Relaxed point defects in WS2 (R3m)

Each is one defect in a periodic cell, named by the atoms that it adds and removes. Nearby atoms may have rearranged, and its site needn't be the most stable one. Unless it was free, the lattice is the bulk crystal's, which may come from another functional.

One W vacancy (S32W15, charge +1, atomic moments summing to 0.9 μB), loosely relaxed in r2SCAN+rVV10:
47
Lattice="6.3435 -3.6624 -6.2379 0 7.3249 -6.2379 6.3435 3.6624 6.2379" pbc="T T T"
S 7.941 0.936 -7.772
S 4.762 0.982 -7.778
S 3.217 3.652 -7.776
S 6.349 3.674 -7.794
S 4.773 6.411 -7.762
S 6.346 -1.725 -7.745
S 1.655 6.383 -7.726
W 7.974 4.605 -6.274
W 4.794 -0.843 -6.234
W 7.887 -0.844 -6.165
W 3.18 1.839 -6.201
W 6.363 1.861 -6.215
W 1.658 4.571 -6.219
W 4.792 4.582 -6.208
W 3.206 7.243 -6.158
W 6.367 7.333 -6.219
S 11.799 6.803 -6.048
S 6.403 3.697 -4.672
S 9.55 3.716 -4.703
S 8.006 6.404 -4.689
S 6.352 -1.686 -4.623
S 4.769 0.96 -4.648
S 7.952 0.999 -4.634
S 3.21 3.656 -4.639
S 1.689 6.35 -4.61
S 4.835 6.394 -4.626
S 7.871 -0.892 -1.632
S 9.539 1.869 -1.568
S 3.159 7.259 -1.629
S 6.386 7.315 -1.564
S 3.119 1.797 -1.459
S 6.33 1.847 -1.524
S 4.771 4.553 -1.532
S 7.934 4.576 -1.523
W 9.435 -0.032 -0.105
W 4.705 8.18 -0.1
W 4.748 2.743 0.049
W 7.947 2.742 0.031
W 3.195 5.496 0.012
W 6.348 5.498 0.029
S 9.592 1.771 1.525
S 6.326 7.402 1.533
S 3.143 1.816 1.601
S 6.362 1.829 1.594
S 4.766 4.588 1.596
S 7.932 4.575 1.595
S 4.687 2.698 4.564

One W vacancy (S64W31, charge -4), loosely relaxed in r2SCAN+rVV10:
95
Lattice="-12.6871 0 0 -6.3435 -10.9873 0 -6.3435 -3.6624 12.4758" pbc="T T T"
W -14.292 -8.245 0.016
W -11.087 -8.244 0.016
W -7.895 -8.192 0.015
W -4.795 -8.19 0.017
W -12.688 -5.472 0.017
W -9.498 -5.476 0.016
W -6.343 -5.466 0.014
W -3.187 -5.479 0.015
W -7.911 -2.751 0.015
W -4.779 -2.752 0.015
W -11.052 -2.734 0.018
W -1.634 -2.733 0.018
W -9.499 -0.049 0.018
W -6.346 -0.009 0.014
W -3.188 -0.045 0.017
S -6.344 -9.092 1.545
S -1.629 -0.936 1.548
S -15.896 -9.173 1.56
S -12.688 -9.153 1.566
S -9.48 -9.172 1.557
S -14.276 -6.405 1.567
S -11.098 -6.404 1.566
S -7.929 -6.379 1.58
S -4.757 -6.377 1.581
S -9.494 -3.668 1.58
S -6.343 -3.657 1.588
S -3.19 -3.668 1.576
S -12.688 -3.621 1.561
S -11.052 -0.941 1.552
S -7.908 -0.922 1.58
S -4.778 -0.92 1.575
S -19.03 -10.987 4.672
S -15.858 -10.991 4.677
S -12.686 -10.989 4.685
S -9.515 -10.991 4.677
S -17.445 -8.239 4.678
S -14.275 -8.242 4.684
S -11.098 -8.242 4.685
S -7.927 -8.239 4.679
S -15.86 -5.493 4.683
S -12.687 -5.49 4.685
S -9.514 -5.494 4.684
S -6.343 -5.492 4.689
S -14.275 -2.746 4.677
S -11.098 -2.746 4.678
S -7.929 -2.747 4.689
S -4.758 -2.747 4.689
W -22.202 -12.818 6.246
W -15.861 -12.817 6.247
W -17.443 -10.071 6.239
W -14.275 -10.073 6.247
W -11.1 -10.073 6.247
W -7.932 -10.071 6.24
W -19.031 -7.325 6.246
W -15.861 -7.322 6.248
W -12.687 -7.325 6.245
W -9.514 -7.322 6.248
W -14.277 -4.577 6.248
W -11.099 -4.577 6.248
W -12.688 -1.832 6.24
W -12.688 -12.815 6.253
W -17.442 -4.58 6.253
W -7.934 -4.579 6.253
S -19.03 -10.987 7.801
S -15.86 -10.987 7.811
S -12.687 -10.987 7.818
S -9.514 -10.987 7.811
S -17.445 -8.241 7.81
S -14.273 -8.241 7.81
S -11.101 -8.24 7.811
S -7.929 -8.241 7.81
S -15.859 -5.493 7.82
S -12.687 -5.493 7.81
S -9.515 -5.493 7.821
S -6.344 -5.493 7.819
S -14.272 -2.746 7.81
S -11.102 -2.746 7.811
S -7.93 -2.747 7.819
S -4.758 -2.747 7.818
S -22.238 -12.836 10.949
S -19.031 -12.814 10.941
S -15.825 -12.835 10.949
S -20.618 -10.067 10.942
S -17.442 -10.066 10.942
S -14.272 -10.041 10.927
S -11.099 -10.042 10.927
S -15.839 -7.328 10.929
S -12.686 -7.319 10.919
S -9.532 -7.328 10.932
S -14.254 -4.584 10.928
S -11.119 -4.583 10.932
S -12.688 -12.752 10.962
S -19.031 -7.283 10.95
S -17.4 -4.602 10.967
S -7.969 -4.597 10.967

One W vacancy (S64W31, charge -2), loosely relaxed in r2SCAN+rVV10:
95
Lattice="-12.6871 0 0 -6.3435 -10.9873 0 -6.3435 -3.6624 12.4758" pbc="T T T"
W -12.689 -10.984 0.014
W -14.283 -8.266 0.014
W -11.083 -8.264 0.013
W -7.861 -8.168 0.012
W -4.783 -8.183 0.014
W -12.682 -5.498 0.015
W -9.52 -5.477 0.014
W -6.347 -5.456 0.014
W -3.175 -5.479 0.014
W -14.25 -2.76 0.018
W -11.112 -2.743 0.016
W -7.921 -2.745 0.015
W -4.78 -2.741 0.015
W -9.536 -0.082 0.014
W -3.166 -0.118 0.014
S -9.45 -9.189 1.535
S -11.104 -0.913 1.543
S -15.902 -9.177 1.551
S -12.68 -9.162 1.576
S -6.345 -9.027 1.583
S -14.278 -6.423 1.563
S -11.094 -6.429 1.569
S -7.936 -6.357 1.574
S -4.754 -6.366 1.573
S -12.683 -3.669 1.58
S -9.518 -3.657 1.572
S -6.346 -3.654 1.588
S -3.171 -3.656 1.565
S -7.917 -0.924 1.577
S -4.785 -0.93 1.584
S -1.618 -0.923 1.562
S -19.031 -10.987 4.682
S -15.859 -10.989 4.685
S -12.687 -10.988 4.689
S -9.515 -10.989 4.684
S -17.445 -8.239 4.687
S -14.274 -8.241 4.689
S -11.099 -8.241 4.69
S -7.929 -8.239 4.687
S -15.859 -5.493 4.688
S -12.687 -5.492 4.689
S -9.515 -5.493 4.689
S -6.343 -5.493 4.69
S -14.274 -2.746 4.686
S -11.1 -2.746 4.686
S -7.929 -2.748 4.69
S -4.757 -2.747 4.69
W -22.204 -12.818 6.248
W -19.031 -12.818 6.245
W -15.859 -12.819 6.248
W -17.445 -10.071 6.245
W -14.274 -10.072 6.248
W -11.102 -10.072 6.249
W -7.931 -10.071 6.245
W -19.031 -7.324 6.249
W -12.688 -7.324 6.248
W -14.276 -4.577 6.249
W -11.101 -4.577 6.249
W -12.688 -12.817 6.251
W -15.861 -7.322 6.25
W -9.516 -7.322 6.251
W -17.445 -4.578 6.252
W -7.931 -4.578 6.252
S -19.031 -10.987 7.806
S -15.859 -10.988 7.81
S -12.688 -10.987 7.812
S -9.515 -10.988 7.81
S -17.445 -8.241 7.81
S -14.273 -8.24 7.81
S -11.101 -8.24 7.811
S -7.93 -8.241 7.81
S -15.86 -5.492 7.815
S -12.688 -5.493 7.81
S -9.515 -5.491 7.815
S -6.344 -5.493 7.816
S -14.273 -2.746 7.81
S -11.101 -2.746 7.81
S -7.929 -2.747 7.814
S -4.758 -2.747 7.814
S -19.024 -12.825 10.928
S -12.688 -12.696 10.926
S -20.62 -10.085 10.942
S -17.438 -10.09 10.935
S -14.278 -10.018 10.93
S -11.098 -10.029 10.932
S -19.028 -7.329 10.929
S -15.862 -7.318 10.935
S -12.689 -7.315 10.918
S -9.512 -7.317 10.943
S -14.262 -4.587 10.929
S -11.127 -4.594 10.921
S -15.794 -12.852 10.967
S -22.246 -12.84 10.953
S -17.45 -4.574 10.966
S -7.955 -4.583 10.952

One W vacancy (S64W31, charge -3, atomic moments summing to 0.8 μB), loosely relaxed in r2SCAN+rVV10:
95
Lattice="-12.6871 0 0 -6.3435 -10.9873 0 -6.3435 -3.6624 12.4758" pbc="T T T"
W -12.688 -10.983 0.015
W -14.289 -8.255 0.016
W -11.085 -8.253 0.015
W -7.876 -8.168 0.015
W -4.798 -8.171 0.018
W -12.686 -5.488 0.016
W -9.513 -5.475 0.015
W -6.344 -5.455 0.015
W -3.178 -5.478 0.015
W -14.275 -2.747 0.018
W -11.095 -2.743 0.02
W -7.913 -2.741 0.016
W -4.778 -2.74 0.014
W -9.516 -0.074 0.018
W -3.174 -0.085 0.013
S -9.46 -9.183 1.542
S -1.616 -0.928 1.549
S -15.905 -9.178 1.551
S -12.684 -9.154 1.573
S -6.344 -9.049 1.566
S -14.277 -6.416 1.567
S -11.097 -6.419 1.569
S -7.933 -6.356 1.58
S -4.754 -6.359 1.581
S -12.686 -3.654 1.575
S -9.508 -3.658 1.572
S -3.177 -3.658 1.566
S -6.343 -3.65 1.588
S -11.071 -0.929 1.555
S -7.908 -0.922 1.581
S -4.78 -0.922 1.58
S -19.031 -10.987 4.677
S -15.858 -10.99 4.681
S -12.686 -10.988 4.687
S -9.515 -10.99 4.681
S -17.445 -8.238 4.683
S -14.274 -8.241 4.687
S -11.098 -8.242 4.688
S -7.928 -8.238 4.684
S -15.859 -5.493 4.686
S -12.687 -5.491 4.687
S -9.514 -5.493 4.687
S -6.343 -5.492 4.689
S -14.274 -2.746 4.682
S -11.099 -2.746 4.683
S -7.928 -2.747 4.689
S -4.758 -2.747 4.689
W -22.203 -12.818 6.248
W -19.031 -12.818 6.243
W -15.859 -12.818 6.248
W -17.444 -10.071 6.242
W -14.274 -10.073 6.248
W -11.101 -10.073 6.248
W -7.931 -10.071 6.243
W -19.031 -7.324 6.248
W -15.861 -7.322 6.249
W -12.687 -7.324 6.247
W -9.515 -7.322 6.25
W -14.276 -4.577 6.248
W -11.1 -4.576 6.249
W -12.688 -12.816 6.252
W -17.444 -4.578 6.252
W -7.932 -4.579 6.253
S -19.031 -10.987 7.804
S -15.86 -10.988 7.811
S -12.687 -10.987 7.815
S -9.515 -10.988 7.811
S -17.445 -8.241 7.81
S -14.273 -8.24 7.81
S -11.101 -8.24 7.81
S -7.929 -8.241 7.81
S -15.859 -5.492 7.817
S -12.687 -5.493 7.81
S -9.515 -5.492 7.818
S -6.344 -5.493 7.818
S -14.273 -2.746 7.811
S -11.101 -2.746 7.811
S -7.928 -2.747 7.816
S -4.758 -2.747 7.816
S -19.029 -12.816 10.934
S -20.62 -10.079 10.941
S -17.44 -10.08 10.938
S -14.275 -10.02 10.927
S -11.098 -10.025 10.927
S -19.028 -7.315 10.937
S -15.854 -7.317 10.938
S -12.688 -7.311 10.918
S -9.518 -7.319 10.941
S -14.256 -4.583 10.93
S -11.124 -4.585 10.925
S -22.25 -12.842 10.96
S -15.804 -12.844 10.963
S -12.688 -12.72 10.951
S -17.423 -4.586 10.969
S -7.959 -4.59 10.959

One W vacancy (S64W31, charge -1, atomic moments summing to 0.8 μB), loosely relaxed in r2SCAN+rVV10:
95
Lattice="-12.6871 0 0 -6.3435 -10.9873 0 -6.3435 -3.6624 12.4758" pbc="T T T"
W -12.686 -10.984 0.012
W -14.288 -8.257 0.012
W -11.09 -8.255 0.012
W -7.875 -8.194 0.01
W -4.808 -8.181 0.011
W -12.688 -5.488 0.013
W -9.521 -5.487 0.012
W -6.343 -5.462 0.012
W -3.173 -5.487 0.012
W -11.084 -2.732 0.015
W -7.918 -2.75 0.013
W -4.77 -2.749 0.013
W -1.606 -2.735 0.017
W -9.523 -0.081 0.013
W -3.163 -0.084 0.012
S -15.907 -9.178 1.544
S -9.467 -9.179 1.543
S -12.688 -9.158 1.572
S -6.34 -9.059 1.579
S -14.277 -6.417 1.567
S -11.102 -6.419 1.57
S -7.933 -6.372 1.568
S -4.756 -6.368 1.576
S -9.507 -3.665 1.571
S -6.343 -3.654 1.585
S -3.18 -3.664 1.573
S -12.686 -3.645 1.564
S -11.068 -0.928 1.568
S -7.908 -0.926 1.575
S -4.777 -0.926 1.575
S -1.619 -0.93 1.573
S -19.03 -10.987 4.686
S -15.858 -10.989 4.688
S -12.687 -10.988 4.69
S -9.515 -10.989 4.688
S -17.445 -8.239 4.688
S -14.274 -8.241 4.691
S -11.099 -8.241 4.691
S -7.929 -8.239 4.689
S -15.859 -5.493 4.69
S -12.686 -5.492 4.692
S -9.514 -5.493 4.691
S -6.343 -5.493 4.693
S -14.273 -2.746 4.689
S -11.1 -2.746 4.689
S -7.929 -2.747 4.692
S -4.757 -2.747 4.692
W -22.204 -12.818 6.25
W -19.031 -12.818 6.247
W -15.859 -12.819 6.25
W -20.617 -10.071 6.247
W -17.445 -10.071 6.247
W -14.274 -10.072 6.25
W -11.101 -10.072 6.25
W -19.031 -7.324 6.25
W -12.688 -7.325 6.249
W -12.687 -12.817 6.252
W -15.861 -7.323 6.251
W -9.515 -7.323 6.251
W -17.445 -4.578 6.253
W -14.275 -4.577 6.251
W -11.101 -4.577 6.251
W -7.931 -4.578 6.253
S -19.031 -10.987 7.807
S -15.859 -10.988 7.81
S -12.687 -10.987 7.811
S -9.515 -10.988 7.811
S -17.445 -8.241 7.81
S -14.273 -8.241 7.81
S -11.101 -8.24 7.81
S -7.929 -8.241 7.811
S -15.86 -5.493 7.814
S -12.687 -5.494 7.81
S -9.514 -5.492 7.814
S -6.343 -5.493 7.815
S -14.273 -2.746 7.811
S -11.101 -2.746 7.811
S -7.928 -2.747 7.814
S -4.758 -2.747 7.814
S -19.031 -12.82 10.928
S -12.683 -12.721 10.92
S -20.62 -10.079 10.935
S -17.445 -10.08 10.932
S -14.276 -10.033 10.932
S -11.099 -10.03 10.925
S -19.029 -7.306 10.942
S -15.852 -7.326 10.934
S -12.686 -7.316 10.917
S -9.521 -7.325 10.931
S -17.419 -4.586 10.945
S -14.254 -4.589 10.927
S -11.119 -4.589 10.926
S -7.952 -4.585 10.943
S -22.25 -12.841 10.957
S -15.811 -12.841 10.956

One W vacancy (S32W15, charge +1, atomic moments summing to 0.6 μB), relaxed in HSE06:
47
Lattice="6.3435 -3.6624 -6.2379 0 7.3249 -6.2379 6.3435 3.6624 6.2379" pbc="T T T"
S 6.346 -1.714 -7.812
S 4.747 0.961 -7.776
S 7.941 0.96 -7.776
S 3.187 3.661 -7.772
S 6.342 3.672 -7.782
S 9.499 3.657 -7.773
S 4.781 6.39 -7.786
S 7.905 6.39 -7.786
S 1.57 6.413 -7.689
S 11.107 6.402 -7.708
W 4.809 -0.876 -6.248
W 7.885 -0.873 -6.243
W 6.344 1.854 -6.234
W 1.635 4.569 -6.213
W 4.771 4.577 -6.225
W 7.915 4.575 -6.226
W 11.052 4.574 -6.216
W 3.202 7.265 -6.228
W 6.344 7.322 -6.226
W 9.495 7.259 -6.233
S 6.35 -1.786 -4.733
S 4.753 0.941 -4.695
S 7.938 0.945 -4.695
S 3.197 3.647 -4.671
S 9.49 3.645 -4.676
S 6.344 3.664 -4.674
S 1.604 6.378 -4.707
S 4.783 6.392 -4.662
S 7.907 6.391 -4.666
S 11.072 6.367 -4.695
S 3.139 1.808 -1.518
S 6.346 1.825 -1.534
S 9.553 1.806 -1.52
S 4.765 4.566 -1.536
S 7.925 4.567 -1.534
S 6.344 7.345 -1.507
W 4.748 2.731 0.007
W 7.946 2.729 0.006
W 3.188 5.491 0.008
W 6.345 5.49 0.014
W 9.502 5.493 0.009
S 3.135 1.813 1.527
S 9.56 1.808 1.522
S 6.342 7.334 1.546
S 6.347 1.829 1.552
S 4.763 4.562 1.556
S 7.928 4.56 1.556

One W vacancy (S32W15), relaxed in HSE06:
47
Lattice="6.3435 -3.6624 -6.2379 0 7.3249 -6.2379 6.3435 3.6624 6.2379" pbc="T T T"
S 6.345 -1.734 -7.797
S 4.751 0.954 -7.775
S 7.937 0.951 -7.774
S 3.188 3.654 -7.763
S 6.343 3.663 -7.785
S 9.501 3.654 -7.765
S 4.787 6.389 -7.78
S 7.895 6.388 -7.784
S 11.043 6.393 -7.756
S 1.638 6.39 -7.746
W 4.804 -0.884 -6.245
W 7.886 -0.884 -6.24
W 6.345 1.849 -6.233
W 1.64 4.606 -6.212
W 4.779 4.569 -6.225
W 7.91 4.569 -6.227
W 11.05 4.606 -6.212
W 3.2 7.256 -6.224
W 6.345 7.326 -6.227
W 9.489 7.256 -6.24
S 6.343 -1.799 -4.735
S 4.755 0.937 -4.694
S 7.935 0.939 -4.693
S 3.2 3.642 -4.68
S 9.489 3.642 -4.683
S 6.346 3.658 -4.673
S 1.676 6.367 -4.66
S 4.794 6.391 -4.67
S 7.902 6.392 -4.673
S 11.021 6.364 -4.67
S 3.141 1.807 -1.513
S 6.343 1.829 -1.534
S 9.545 1.811 -1.521
S 4.767 4.575 -1.533
S 7.921 4.576 -1.533
S 6.345 7.372 -1.5
W 4.75 2.737 0.009
W 7.939 2.737 0.007
W 3.184 5.488 0.008
W 6.345 5.505 0.015
W 9.506 5.488 0.009
S 3.137 1.811 1.528
S 9.554 1.807 1.52
S 6.344 7.361 1.544
S 6.346 1.831 1.553
S 4.764 4.571 1.557
S 7.925 4.569 1.556

One W vacancy (S32W15, charge -1, atomic moments summing to 0.9 μB), relaxed in HSE06:
47
Lattice="6.3435 -3.6624 -6.2379 0 7.3249 -6.2379 6.3435 3.6624 6.2379" pbc="T T T"
S 6.344 -1.714 -7.775
S 4.753 0.966 -7.773
S 7.937 0.964 -7.773
S 3.182 3.657 -7.771
S 6.343 3.668 -7.789
S 9.506 3.656 -7.771
S 1.626 6.387 -7.755
S 4.782 6.393 -7.778
S 7.904 6.391 -7.78
S 11.06 6.388 -7.755
W 4.812 -0.853 -6.231
W 7.882 -0.855 -6.231
W 3.163 1.835 -6.229
W 6.345 1.861 -6.231
W 1.605 4.576 -6.226
W 4.777 4.57 -6.23
W 7.912 4.57 -6.23
W 11.085 4.573 -6.226
W 3.174 7.228 -6.226
W 9.514 7.225 -6.23
W 6.345 7.326 -6.228
S 6.344 -1.727 -4.697
S 4.753 0.963 -4.685
S 7.937 0.962 -4.686
S 3.186 3.655 -4.685
S 6.345 3.668 -4.673
S 9.503 3.654 -4.686
S 1.634 6.381 -4.691
S 4.785 6.391 -4.677
S 7.904 6.389 -4.677
S 11.048 6.376 -4.689
S 3.122 1.804 -1.5
S 6.345 1.824 -1.534
S 9.568 1.803 -1.501
S 4.761 4.56 -1.531
S 7.929 4.561 -1.531
S 6.344 7.331 -1.523
W 4.749 2.724 0.012
W 7.942 2.725 0.011
W 3.183 5.497 0.008
W 6.345 5.484 0.012
S 3.122 1.806 1.522
S 9.57 1.802 1.519
S 6.344 7.33 1.544
S 6.346 1.824 1.557
S 4.76 4.56 1.554
S 7.93 4.559 1.555

One W vacancy (S32W15, charge -2), relaxed in HSE06:
47
Lattice="6.3435 -3.6624 -6.2379 0 7.3249 -6.2379 6.3435 3.6624 6.2379" pbc="T T T"
S 6.341 -1.693 -7.77
S 4.754 0.979 -7.776
S 7.939 0.969 -7.773
S 3.17 3.664 -7.772
S 6.341 3.671 -7.791
S 9.517 3.661 -7.767
S 4.774 6.396 -7.774
S 7.9 6.387 -7.78
S 1.599 6.394 -7.742
S 11.065 6.387 -7.747
W 4.822 -0.832 -6.229
W 7.894 -0.848 -6.228
W 3.165 1.844 -6.23
W 6.345 1.867 -6.232
W 4.772 4.569 -6.232
W 7.909 4.57 -6.231
W 3.151 7.221 -6.226
W 9.519 7.195 -6.227
W 6.345 7.328 -6.228
S 6.341 -1.686 -4.682
S 4.754 0.981 -4.683
S 7.94 0.97 -4.685
S 3.173 3.663 -4.688
S 6.342 3.671 -4.673
S 9.515 3.66 -4.691
S 1.596 6.393 -4.716
S 4.776 6.393 -4.683
S 7.898 6.383 -4.676
S 11.06 6.382 -4.703
S 3.12 1.807 -1.498
S 6.351 1.821 -1.535
S 9.585 1.794 -1.489
S 4.761 4.552 -1.53
S 7.937 4.551 -1.53
S 6.344 7.302 -1.539
W 4.755 2.717 0.012
W 7.945 2.718 0.013
W 3.184 5.502 0.009
W 6.35 5.472 0.011
W 4.784 8.211 0.009
W 7.912 8.223 0.008
S 3.12 1.808 1.522
S 9.586 1.795 1.512
S 6.351 1.822 1.561
S 4.761 4.552 1.553
S 7.938 4.552 1.554
S 6.345 7.303 1.556

One W vacancy (S32W15, charge -3, atomic moments summing to 0.9 μB), relaxed in HSE06:
47
Lattice="6.3435 -3.6624 -6.2379 0 7.3249 -6.2379 6.3435 3.6624 6.2379" pbc="T T T"
S 6.341 -1.715 -7.756
S 4.753 0.969 -7.79
S 7.927 0.963 -7.789
S 9.501 3.65 -7.782
S 3.174 3.655 -7.779
S 6.337 3.666 -7.799
S 4.774 6.392 -7.782
S 7.894 6.386 -7.788
S 11.048 6.366 -7.754
S 1.62 6.377 -7.745
W 4.809 -0.839 -6.236
W 7.89 -0.844 -6.233
W 3.17 1.836 -6.237
W 9.511 1.835 -6.237
W 6.34 1.86 -6.239
W 4.771 4.565 -6.24
W 7.906 4.564 -6.241
W 3.172 7.233 -6.231
W 9.502 7.216 -6.238
W 6.341 7.318 -6.236
S 6.34 -1.71 -4.707
S 4.753 0.971 -4.683
S 7.929 0.968 -4.682
S 3.179 3.653 -4.694
S 6.34 3.667 -4.683
S 9.5 3.651 -4.695
S 1.626 6.37 -4.715
S 4.78 6.387 -4.689
S 7.897 6.382 -4.688
S 11.046 6.364 -4.722
S 3.119 1.795 -1.505
S 6.343 1.821 -1.537
S 9.573 1.791 -1.505
S 4.752 4.555 -1.535
S 7.932 4.555 -1.536
S 6.342 7.314 -1.537
W 4.744 2.72 0.006
W 7.944 2.719 0.004
W 6.343 5.474 0.004
W 4.749 8.209 0
W 7.93 8.217 0.004
S 3.121 1.797 1.519
S 6.345 1.822 1.547
S 9.573 1.788 1.509
S 4.752 4.556 1.544
S 7.933 4.554 1.544
S 6.339 7.314 1.54

One W vacancy (S32W15, charge -4), relaxed in HSE06:
47
Lattice="6.3435 -3.6624 -6.2379 0 7.3249 -6.2379 6.3435 3.6624 6.2379" pbc="T T T"
S 4.764 0.956 -7.788
S 7.926 0.956 -7.788
S 3.202 3.645 -7.779
S 9.487 3.645 -7.778
S 6.344 3.665 -7.793
S 4.785 6.396 -7.773
S 7.904 6.396 -7.773
S 6.344 -1.731 -7.74
S 1.649 6.361 -7.733
S 11.039 6.361 -7.735
W 4.792 -0.853 -6.23
W 7.896 -0.853 -6.229
W 3.191 1.834 -6.23
W 9.499 1.835 -6.229
W 6.345 1.855 -6.233
W 1.644 4.566 -6.228
W 4.782 4.561 -6.233
W 7.908 4.562 -6.233
W 11.047 4.566 -6.229
W 3.197 7.267 -6.225
W 6.345 7.315 -6.228
W 9.492 7.267 -6.227
S 6.345 -1.734 -4.721
S 4.765 0.957 -4.672
S 7.925 0.957 -4.672
S 3.207 3.643 -4.681
S 9.484 3.645 -4.681
S 6.345 3.665 -4.675
S 1.655 6.358 -4.714
S 4.787 6.392 -4.684
S 7.903 6.392 -4.684
S 11.035 6.359 -4.716
S 3.132 1.804 -1.507
S 6.343 1.83 -1.522
S 9.555 1.806 -1.508
S 4.756 4.573 -1.523
S 7.932 4.574 -1.524
S 6.344 7.354 -1.509
W 4.74 2.733 0.013
W 7.947 2.733 0.013
W 6.345 5.496 0.013
S 3.131 1.805 1.531
S 6.344 1.831 1.549
S 9.556 1.805 1.529
S 6.345 7.356 1.528
S 4.755 4.573 1.551
S 7.935 4.573 1.55

One W vacancy (S32W15, charge +2, atomic moments summing to 1.2 μB), relaxed in HSE06:
47
Lattice="6.3435 -3.6624 -6.2379 0 7.3249 -6.2379 6.3435 3.6624 6.2379" pbc="T T T"
S 4.752 0.943 -7.779
S 7.936 0.944 -7.779
S 3.192 3.654 -7.778
S 6.344 3.659 -7.776
S 9.497 3.654 -7.779
S 4.791 6.389 -7.793
S 7.898 6.389 -7.793
S 6.345 -1.819 -7.705
S 1.602 6.413 -7.713
S 11.095 6.417 -7.707
W 4.764 -0.862 -6.229
W 7.925 -0.862 -6.231
W 6.345 1.836 -6.228
W 1.644 4.574 -6.222
W 4.77 4.574 -6.227
W 7.919 4.574 -6.228
W 11.046 4.574 -6.225
W 3.223 7.271 -6.232
W 6.345 7.326 -6.227
W 9.467 7.271 -6.232
S 6.344 -1.857 -4.792
S 4.754 0.939 -4.678
S 7.936 0.938 -4.679
S 3.195 3.65 -4.674
S 6.345 3.659 -4.678
S 9.494 3.65 -4.675
S 1.605 6.403 -4.733
S 4.787 6.39 -4.663
S 7.902 6.39 -4.664
S 11.077 6.4 -4.726
S 3.154 1.818 -1.52
S 6.344 1.831 -1.536
S 9.535 1.819 -1.52
S 4.765 4.575 -1.535
S 7.923 4.575 -1.534
S 6.345 7.357 -1.512
W 4.755 2.737 0.009
W 7.935 2.737 0.01
W 3.186 5.49 0.01
W 6.345 5.503 0.01
W 9.504 5.49 0.01
S 3.154 1.817 1.537
S 9.534 1.816 1.538
S 6.344 7.35 1.539
S 6.345 1.832 1.557
S 4.766 4.574 1.555
S 7.923 4.574 1.555

One interstitial S atom (S33W16), loosely relaxed in r2SCAN+rVV10:
49
Lattice="6.3435 -3.6624 -6.2379 0 7.3249 -6.2379 6.3435 3.6624 6.2379" pbc="T T T"
W 6.378 3.676 -12.398
S 4.757 0.915 -7.768
S 7.929 1.004 -7.829
S 3.171 3.661 -7.767
S 4.831 6.362 -7.827
S 6.386 3.687 -7.734
S 9.515 3.631 -7.62
S 7.9 6.427 -7.618
S 11.133 6.428 -7.611
W 7.855 -0.873 -6.378
W 3.173 7.235 -6.374
W 4.75 -0.928 -6.213
W 3.172 1.83 -6.215
W 6.349 1.836 -6.21
W 9.516 1.794 -6.164
W 1.577 4.575 -6.207
W 4.767 4.575 -6.209
W 6.31 7.339 -6.164
W 7.924 4.572 -6.101
W 11.107 4.571 -6.098
W 9.515 7.332 -6.099
S 6.395 -1.78 -4.682
S 7.911 0.848 -4.681
S 4.757 0.913 -4.657
S 3.173 3.661 -4.653
S 1.657 6.424 -4.676
S 4.689 6.424 -4.678
S 6.311 3.64 -4.605
S 9.515 3.614 -4.553
S 7.888 6.432 -4.554
S 11.142 6.432 -4.551
S 3.171 1.83 -1.673
S 6.418 1.787 -1.591
S 12.613 1.787 -1.587
S 4.757 4.667 -1.592
S 7.857 10.025 -1.587
S 9.516 1.779 -1.502
S 7.93 4.579 -1.531
S 6.3 7.351 -1.495
W 4.833 2.789 -0.143
W 7.938 2.735 0.023
W 6.339 5.498 0.028
S 3.172 1.834 1.152
S 6.293 1.882 1.553
S 9.515 1.87 1.633
S 4.777 4.509 1.556
S 7.931 4.575 1.58
S 6.377 7.302 1.634
S 3.19 1.839 3.015
